Relaxed structures: In0.125Al0.875As0.3125Sb0.6875/InAs0.8125P0.125Sb0.0625 on GaP0.0625Sb0.9375(110)

Each layer is strained to the substrate's lattice, and an alloy is one quasirandom cell.

Bulk In0.125Al0.875As0.3125Sb0.6875, strained in its (110) plane (14 Al, 5 As, 2 In and 11 Sb atoms), relaxed in r2SCAN+rVV10:
32
Lattice="8.58 0 0 0 12.134 0 0 0 8.5547" pbc="T T T"
Al 4.198 0.033 0.994
Al 0.076 0.107 1.075
As 6.467 4.45 1.064
Sb 2.123 4.498 1.059
Al 4.415 5.902 1.085
Al 8.462 5.922 1.067
Sb 6.444 10.713 1.053
As 2.123 10.796 1.133
Sb 4.299 1.615 3.1
Al 6.554 3.016 3.085
Sb 0.009 7.57 3.15
Al 2.133 9.212 3.06
As 8.562 1.527 3.173
Al 2.017 2.958 3.196
Sb 4.281 7.588 3.162
Al 6.446 9.13 3.183
Al 8.559 0.219 5.346
Al 0.001 6.034 5.333
Al 4.291 6.011 5.319
Sb 2.046 10.701 5.273
In 4.324 0.132 5.444
Sb 6.452 4.437 5.351
Sb 2.13 4.457 5.372
Sb 6.55 10.632 5.359
As -0.001 1.524 7.526
Al 2.129 2.882 7.521
Sb 4.368 7.5 7.515
Sb 8.498 7.486 7.522
Al 6.458 9.112 7.505
As 4.291 1.604 7.631
Al 6.455 2.942 7.613
In 2.119 9.165 7.606

Bulk InAs0.8125P0.125Sb0.0625, strained in its (110) plane (13 As, 16 In, 2 P and 1 Sb atoms), relaxed in r2SCAN+rVV10:
32
Lattice="8.58 0 0 0 12.134 0 0 0 8.6336" pbc="T T T"
In 4.286 6.11 1.035
In 0.007 0.006 1.077
As 2.14 4.581 1.091
As 6.439 4.586 1.094
In 0.002 6.094 1.089
As 2.131 10.574 1.083
As 6.449 10.575 1.083
In 4.285 12.066 1.169
As 0.01 1.527 3.245
As 4.279 1.53 3.246
In 6.432 3.045 3.241
As 0.006 7.568 3.245
As 4.284 7.562 3.245
In 2.135 9.077 3.237
In 6.445 9.068 3.242
In 2.146 3.087 3.283
In 4.291 12.055 5.309
P 2.137 4.592 5.384
As 6.438 4.591 5.383
In 0.038 6.06 5.384
In 4.246 6.074 5.438
As 2.132 10.573 5.392
As 6.45 10.573 5.392
In 0.001 12.129 5.399
As 0.014 1.525 7.548
Sb 4.283 1.525 7.549
In 2.063 3.158 7.508
As 0.005 7.573 7.545
P 4.283 7.566 7.545
In 6.39 9.05 7.549
In 6.525 3.12 7.553
In 2.188 9.059 7.554

A superlattice of the two layers (28 Al, 36 As, 36 In, 4 P and 24 Sb atoms), relaxed in r2SCAN:
128
Lattice="8.58 0 0 0 12.134 0 0 0 34.3766" pbc="T T T"
Al 4.394 6.121 0.954
Al 8.481 6.133 0.979
Al 0.095 0.1 1.125
Sb 2.122 4.694 1.054
As 6.466 4.702 1.096
As 2.09 10.695 1.112
Sb 6.463 10.703 1.093
Al 4.164 12.041 1.119
Al 6.551 3.132 3.028
As 8.563 1.619 3.144
Sb 4.299 1.695 3.056
Al 2.02 3.056 3.135
Sb 4.283 7.674 3.139
Al 2.118 9.252 3.11
Sb 0.005 7.637 3.167
Al 6.455 9.186 3.245
Al 8.56 0.332 5.336
Sb 6.444 4.489 5.334
Al 4.291 6.069 5.274
Al 8.577 6.073 5.317
Sb 2.049 10.82 5.26
In 4.326 0.255 5.435
Sb 2.135 4.512 5.352
Sb 6.55 10.746 5.377
As -0.001 1.619 7.516
Al 2.131 2.972 7.528
Sb 4.371 7.582 7.464
Sb 8.497 7.566 7.487
Al 6.459 9.202 7.51
As 4.291 1.696 7.635
Al 6.451 3.027 7.605
In 2.121 9.249 7.571
Al 4.198 0.116 9.538
Al 0.078 0.192 9.602
Sb 2.124 4.597 9.621
As 6.466 4.55 9.592
Al 4.417 6.003 9.606
Al 8.461 6.021 9.604
Sb 6.446 10.794 9.627
As 2.123 10.878 9.657
Sb 4.298 1.707 11.635
Al 6.552 3.109 11.605
Al 2.133 9.301 11.582
As 8.565 1.63 11.677
Sb 0.008 7.666 11.69
Sb 4.283 7.683 11.687
Al 2.021 3.06 11.769
Al 6.446 9.224 11.775
Al 8.56 0.322 13.832
Al 4.296 6.096 13.835
Sb 2.036 10.798 13.781
Sb 6.454 4.534 13.861
Al 8.573 6.131 13.872
In 4.318 0.213 13.97
Sb 2.126 4.56 13.968
Sb 6.558 10.724 13.966
As 0.001 1.649 15.963
Sb 4.382 7.604 16.007
As 4.293 1.731 16.115
Al 2.13 3.002 16.148
Al 6.452 3.009 16.095
Sb 8.485 7.574 16.064
In 2.123 9.208 16.068
Al 6.456 9.227 16.151
In 8.57 0.038 18.122
In 4.303 0.051 18.158
As 6.438 4.341 18.166
As 2.146 4.365 18.194
In 4.302 5.898 18.231
As 6.43 10.605 18.166
As 2.151 10.674 18.227
In 8.573 5.869 18.252
As 0.011 7.477 20.323
In 2.142 9.018 20.294
In 6.439 8.993 20.285
As 0.006 1.437 20.382
As 4.283 1.445 20.38
In 6.434 2.941 20.405
In 2.145 2.979 20.445
As 4.281 7.465 20.359
In 4.29 11.929 22.407
P 2.135 4.53 22.502
As 6.445 4.538 22.507
In 0.045 6.015 22.508
As 2.128 10.45 22.505
As 6.452 10.451 22.476
In 0 12.015 22.516
In 4.245 6.014 22.582
Sb 4.284 1.425 24.642
In 2.061 3.065 24.603
As 0.012 1.427 24.667
In 6.525 3.035 24.666
As 0.005 7.491 24.688
P 4.282 7.482 24.699
In 2.188 8.975 24.696
In 6.39 8.962 24.657
As 2.14 4.481 26.82
In 4.287 6.01 26.813
As 6.449 10.496 26.816
As 6.441 4.482 26.862
In 0.003 5.995 26.854
As 2.133 10.492 26.862
In 4.286 11.989 26.92
In 0.007 12.06 26.855
As 4.28 1.437 29.01
In 2.144 2.988 29.003
In 6.436 2.951 29.023
As 0.005 7.474 29.011
As 4.286 7.47 29.023
In 2.135 8.991 29.02
In 6.446 8.978 28.963
As 0.01 1.422 29.052
P 2.139 4.503 31.081
As 6.447 10.478 31.108
In 4.298 11.974 31.086
As 6.439 4.486 31.181
In 0.04 5.967 31.155
In 4.247 5.984 31.221
As 2.139 10.477 31.193
In 8.577 12.032 31.233
In 2.063 3.058 33.174
As -0.001 7.484 33.324
In 6.391 8.962 33.257
As 0.021 1.427 33.412
Sb 4.278 1.417 33.354
In 6.523 3.049 33.387
P 4.287 7.462 33.359
In 2.18 9.005 33.393
